Relaxed surfaces of KBi4Nb8Ta14 (P4/mmm)

Miller indices refer to the conventional cell with roughly a = 4.8 Å, c = 25.2 Å. A slab's termination, or an adsorbate's site, needn't be the most stable one. Unless it was free, the lattice is the bulk crystal's, which may come from another functional.

A (212) slab (20 Bi, 5 K, 40 Nb and 70 Ta atoms), relaxed in r2SCAN with the first 50 atoms held:
135
Lattice="10.7298 0 0 2.146 25.3999 0 0 0 26.243" pbc="T T F"
Ta 8.584 8.678 11.291
Ta 11.803 15.189 11.264
Nb 4.292 21.54 11.264
Ta 6.438 13.606 11.535
Nb 9.657 20.098 11.511
Nb 3.219 7.115 11.559
Nb 8.584 5.673 11.807
Ta 1.073 12.024 11.807
Ta 4.292 18.535 11.779
Bi 2.146 23.536 12.01
Bi 3.219 3.858 12.118
Ta 6.438 10.472 12.073
Ta 9.657 16.922 12.055
Ta 1.073 8.859 12.349
Ta 4.292 15.371 12.321
Nb 7.511 21.715 12.322
K 8.584 1.088 12.593
Nb 6.438 7.296 12.617
Ta 9.657 13.788 12.593
Nb 2.146 20.279 12.568
Ta 7.511 18.716 12.836
Nb 1.073 5.861 12.863
Ta 4.292 12.204 12.864
Ta 9.657 10.654 13.13
Ta 2.146 17.103 13.113
Bi 5.365 23.717 13.068
Bi 6.438 4.04 13.175
Ta 4.292 9.041 13.407
Ta 7.511 15.552 13.379
Nb 10.73 21.903 13.379
Nb 5.365 20.461 13.626
Nb 9.657 7.478 13.675
Ta 2.146 13.969 13.65
Nb 4.292 6.036 13.922
Ta 7.511 12.386 13.922
Ta 10.73 18.897 13.894
Bi 8.584 23.898 14.125
Bi 9.657 4.221 14.233
Ta 2.146 10.835 14.188
Ta 5.365 17.285 14.171
Ta 10.73 15.734 14.436
Nb 3.219 22.078 14.437
Ta 7.511 9.222 14.464
K 4.292 1.45 14.708
Nb 2.146 7.659 14.732
Ta 5.365 14.15 14.708
Nb 8.584 20.642 14.684
Nb 7.511 6.223 14.978
Ta 10.73 12.567 14.979
Ta 3.219 19.079 14.952
Bi 10.44 21.646 6.982
K 8.941 24.89 7.704
Bi 4.061 3.906 7.952
Bi 3.071 22.075 8.025
Ta 4.316 9.675 8.211
Nb 5.582 20.407 8.196
Ta 9.714 8.424 8.366
Ta 2.192 14.546 8.411
Nb 9.889 5.768 8.537
Nb 4.463 6.702 8.513
Nb 11.034 19.327 8.507
Ta 7.576 13.078 8.677
Ta 2.245 11.529 8.772
Ta 5.521 17.797 8.843
Bi 7.423 4.074 8.979
Ta 10.857 16.39 9.019
Ta 7.469 10.061 9.114
Nb 8.637 20.955 9.097
Ta 2.138 8.427 9.255
Nb 7.59 6.982 9.422
Ta 5.368 14.804 9.36
Nb 3.33 19.537 9.444
Ta 10.723 13.31 9.477
Bi 6.357 22.855 9.547
Nb 2.299 5.387 9.663
Ta 5.347 11.727 9.715
Ta 8.638 18.097 9.691
Ta 10.74 10.224 10.001
Ta 3.166 16.557 9.955
Nb 11.821 21.371 10.018
K 2.334 0.854 10.062
Ta 8.557 15.082 10.197
Ta 5.367 8.562 10.358
Nb 10.735 7.076 10.537
Nb 6.449 19.818 10.527
Bi 10.659 3.876 10.622
Nb 5.389 5.354 10.594
Ta 3.19 13.444 10.567
Ta 8.574 11.913 10.827
Bi 9.634 23.209 10.8
Ta 11.791 18.328 10.861
Ta 3.225 10.312 11.012
Ta 6.444 16.744 11.071
Ta 5.359 11.019 15.168
Ta 8.583 17.438 15.226
Ta 10.744 9.433 15.381
Ta 3.229 15.844 15.418
Bi 2.188 4.549 15.471
Nb 6.426 22.381 15.648
Bi 11.854 23.876 15.602
Nb 5.351 7.949 15.715
Ta 8.613 14.308 15.678
Nb 11.793 20.678 15.707
Ta 6.436 19.18 15.868
Ta 3.247 12.678 16.049
Nb 10.722 6.395 16.197
Ta 11.796 17.527 16.242
Ta 8.636 11.197 16.292
Ta 6.456 16.023 16.525
Ta 3.158 9.675 16.552
Nb 9.512 22.346 16.592
Bi 5.429 4.931 16.691
Nb 8.463 8.227 16.797
Ta 11.809 14.448 16.767
Nb 4.202 20.774 16.813
Ta 6.431 12.954 16.888
Ta 9.67 19.313 16.988
Ta 4.339 17.698 17.135
Nb 3.167 6.834 17.151
Ta 11.676 11.37 17.23
Bi 4.403 23.671 17.27
Ta 6.274 9.967 17.401
Ta 9.561 16.22 17.471
K 10.605 2.605 17.576
Ta 4.223 14.685 17.572
Nb 0.722 8.434 17.734
Nb 7.284 20.983 17.737
Nb 1.914 22.004 17.696
Ta 9.611 13.205 17.834
Ta 2.084 19.336 17.874
Ta 7.488 18.059 18.031
Nb 6.219 7.353 18.05
Bi 8.782 5.748 18.279
Bi 7.75 23.736 18.334
Bi 1.33 6.057 19.197

A (113) slab (16 Bi, 4 K, 32 Nb and 56 Ta atoms), relaxed in r2SCAN with the first 42 atoms held:
108
Lattice="6.7861 0 0 3.393 27.025 0 0 0 27.7714" pbc="T T F"
Nb 5.09 18.165 11.582
Nb 8.483 18.165 11.582
Bi 1.697 0.687 11.801
Bi 5.09 0.687 11.801
Ta 3.393 5.856 12.072
Ta 6.786 5.856 12.072
Ta 1.697 10.956 12.314
Ta 5.09 10.956 12.314
K 3.393 24.469 12.314
Ta 3.393 16.057 12.557
Ta 6.786 16.057 12.557
Bi 5.09 21.226 12.827
Bi 8.483 21.226 12.827
Nb 1.697 3.748 13.046
Nb 5.09 3.748 13.046
Ta 3.393 8.829 13.281
Ta 6.786 8.83 13.281
Ta 5.09 13.902 13.512
Ta 8.483 13.902 13.512
Nb 3.393 18.876 13.703
Nb 6.786 18.882 13.705
Nb 3.393 1.759 14.069
Nb 6.786 1.753 14.066
Ta 1.697 6.733 14.26
Ta 5.09 6.733 14.26
Ta 3.393 11.806 14.491
Ta 6.786 11.805 14.491
Nb 5.09 16.887 14.726
Nb 8.483 16.887 14.726
Bi 5.09 26.434 14.944
Bi 8.483 26.434 14.944
Ta 3.393 4.578 15.215
Ta 6.786 4.578 15.215
Ta 1.697 9.678 15.457
Ta 5.09 9.678 15.457
K 6.786 23.191 15.457
Ta 3.393 14.779 15.7
Ta 6.786 14.779 15.7
Bi 5.09 19.948 15.97
Bi 8.483 19.948 15.97
Nb 1.697 2.47 16.189
Nb 5.09 2.47 16.189
Nb 6.786 4.74 7.824
Nb 3.393 4.756 7.822
Bi 1.701 2.352 8.302
Bi 5.085 2.352 8.302
Ta 1.694 9.312 8.269
Ta 5.092 9.312 8.269
Ta 3.393 14.317 8.508
Ta 6.786 14.318 8.508
Nb 5.088 19.233 8.586
Nb 8.484 19.233 8.586
Bi 5.088 22.144 8.773
Bi 8.484 22.144 8.773
Ta 3.393 7.217 9.01
Ta 6.786 7.212 9.009
K 6.786 25.864 8.996
Ta 1.696 12.23 9.176
Ta 5.091 12.23 9.176
Ta 3.393 17.265 9.526
Ta 6.786 17.265 9.526
Nb 1.697 5.054 9.888
Nb 5.09 5.054 9.888
Ta 3.393 10.092 10.182
Ta 6.786 10.091 10.184
Ta 5.09 15.131 10.42
Ta 8.482 15.131 10.42
Nb 3.393 20.241 10.414
Nb 6.786 20.238 10.413
Nb 3.393 2.965 10.829
Nb 6.786 2.966 10.822
Ta 1.696 8.004 11.126
Ta 5.09 8.004 11.126
Ta 3.393 13.048 11.308
Ta 6.786 13.047 11.307
Ta 3.393 7.587 16.464
Ta 6.786 7.588 16.464
Ta 1.696 12.631 16.645
Ta 5.09 12.631 16.645
Nb 3.393 17.67 16.943
Nb 6.786 17.669 16.949
Nb 3.393 0.394 17.357
Nb 6.786 0.397 17.358
Ta 1.696 5.504 17.351
Ta 5.09 5.504 17.351
Ta 3.393 10.543 17.59
Ta 6.786 10.544 17.588
Nb 5.09 15.581 17.883
Nb 8.483 15.581 17.883
Ta 3.393 3.37 18.246
Ta 6.786 3.37 18.245
Ta 1.696 8.405 18.596
Ta 5.091 8.405 18.596
Ta 3.393 13.418 18.761
Ta 6.786 13.423 18.762
K 3.393 21.796 18.775
Bi 5.091 25.516 18.999
Bi 8.481 25.516 18.999
Nb 1.698 1.402 19.186
Nb 5.088 1.402 19.186
Ta 3.393 6.318 19.263
Ta 6.786 6.317 19.263
Ta 1.694 11.323 19.503
Ta 5.092 11.323 19.503
Bi 5.085 18.283 19.47
Bi 8.487 18.283 19.47
Nb 3.393 15.879 19.95
Nb 6.786 15.895 19.948

A (213) slab (20 Bi, 5 K, 40 Nb and 70 Ta atoms), relaxed in r2SCAN with the first 50 atoms held:
135
Lattice="10.7298 0 0 -2.146 25.8492 0 0 0 25.8322" pbc="T T F"
Nb -1.073 23.208 11.019
Ta 0 10.131 11.058
Ta 1.073 18.409 11.145
Bi 2.146 5.128 11.237
Ta 3.219 13.507 11.297
Nb 4.292 21.797 11.381
Nb 5.365 8.595 11.453
Ta 6.438 16.886 11.537
Bi 7.511 25.265 11.598
Ta 8.584 11.983 11.689
Nb 0 7.178 11.817
Ta -1.073 20.262 11.776
Ta 1.073 15.33 11.937
Ta 3.219 10.398 12.097
Nb 2.146 23.482 12.056
Ta 4.292 18.677 12.184
Bi 5.365 5.395 12.276
Ta 6.438 13.774 12.337
Nb 7.511 22.065 12.42
Nb 8.584 8.862 12.492
Ta -1.073 17.152 12.576
Bi 0 25.532 12.637
Ta 1.073 12.25 12.729
Ta 2.146 20.528 12.816
Nb 3.219 7.451 12.855
K 0 2.672 12.976
Ta 4.292 15.597 12.976
Ta 6.438 10.665 13.136
Nb 5.365 23.743 13.097
Ta 7.511 18.944 13.223
Bi 8.584 5.662 13.315
Ta -1.073 14.042 13.376
Nb 1.073 9.129 13.531
Nb 0 22.332 13.46
Ta 2.146 17.42 13.615
Bi 3.219 25.799 13.676
Ta 4.292 12.517 13.768
Nb 6.438 7.712 13.896
Ta 5.365 20.796 13.855
Ta 7.511 15.864 14.015
Nb 8.584 24.016 14.134
Ta 9.657 10.932 14.175
Ta 0 19.211 14.262
Bi 1.073 5.929 14.354
Ta 2.146 14.308 14.415
Nb 3.219 22.599 14.499
Nb 4.292 9.396 14.57
Bi 8.584 0.217 14.715
Ta 5.365 17.687 14.654
Ta 7.511 12.784 14.807
Bi 3.317 7.779 7.316
Bi 8.29 23.487 7.745
Nb 0.094 21.976 8.025
Ta -1.054 14.245 8.139
Bi 6.439 5.054 8.22
Ta 1.039 9.459 8.287
Ta 2.267 17.545 8.345
K 8.941 1.212 8.547
Nb 6.316 7.944 8.484
Ta 4.381 12.766 8.493
Nb 5.583 20.896 8.5
Ta 7.711 16.076 8.573
Ta 9.66 11.3 8.77
Ta 0.098 19.296 8.791
Nb 1.132 6.57 8.852
Nb 3.306 22.384 8.949
Ta 2.156 14.57 9.004
Ta 4.332 9.874 9.155
Ta 5.418 17.923 9.227
Bi 1.013 24.428 9.227
Ta 7.492 13.06 9.301
Nb 8.692 21.082 9.33
Nb 9.664 8.146 9.404
Bi 9.49 5.066 9.53
Ta -0.051 16.408 9.48
Nb 4.45 6.519 9.696
Ta 2.157 11.571 9.655
Ta 3.223 19.69 9.728
Ta 5.371 14.873 9.864
Nb 6.405 22.962 9.854
Ta 7.535 9.911 10.113
Ta 8.527 18.166 10.15
Ta -0.019 13.311 10.343
Bi 4.226 24.853 10.294
Nb 2.164 8.378 10.429
Nb 1.086 21.475 10.383
K 4.444 2.186 10.521
Ta 3.225 16.638 10.573
Nb 7.481 6.851 10.655
Ta 5.387 11.795 10.753
Ta 8.583 15.095 10.936
Ta 6.434 20.005 10.86
Ta 8.597 20.985 14.861
Ta 0.01 16.098 14.981
Nb 9.731 7.987 15.126
Ta 2.157 11.196 15.094
Ta 3.192 19.407 15.196
Nb 1.13 24.346 15.308
K 6.272 3.158 15.431
Ta 5.363 14.554 15.37
Nb 6.445 22.793 15.513
Nb 7.509 9.724 15.586
Bi 4.357 6.347 15.664
Ta 8.584 17.849 15.677
Ta 0.049 13.045 15.812
Ta 1.058 21.262 15.846
Nb 2.179 8.234 16.107
Ta 3.2 16.33 16.067
Ta 5.376 11.525 16.236
Ta 6.471 19.583 16.289
Nb 4.148 24.669 16.263
Bi 1.275 0.269 16.443
Ta 8.575 14.839 16.446
Nb -1.041 23.042 16.53
Ta 1.066 18.151 16.569
Nb -0.116 10.141 16.651
Ta 3.152 13.276 16.716
Bi 7.557 6.781 16.756
Ta 4.291 21.337 16.787
Nb 5.27 8.832 17.002
Ta 6.306 16.637 16.994
Nb 7.488 24.619 17.069
Ta 8.482 11.912 17.159
Ta 0.979 15.135 17.231
Ta -1.108 19.917 17.174
K 1.751 4.201 17.44
Nb 2.991 10.291 17.454
Ta 4.165 18.466 17.451
Nb 2.311 23.23 17.473
Ta 6.372 13.687 17.596
Ta 7.594 21.706 17.634
Bi 4.322 0.277 17.757
Nb 8.494 9.239 17.962
Bi 0.324 7.759 18.272
Bi 5.335 23.412 18.629
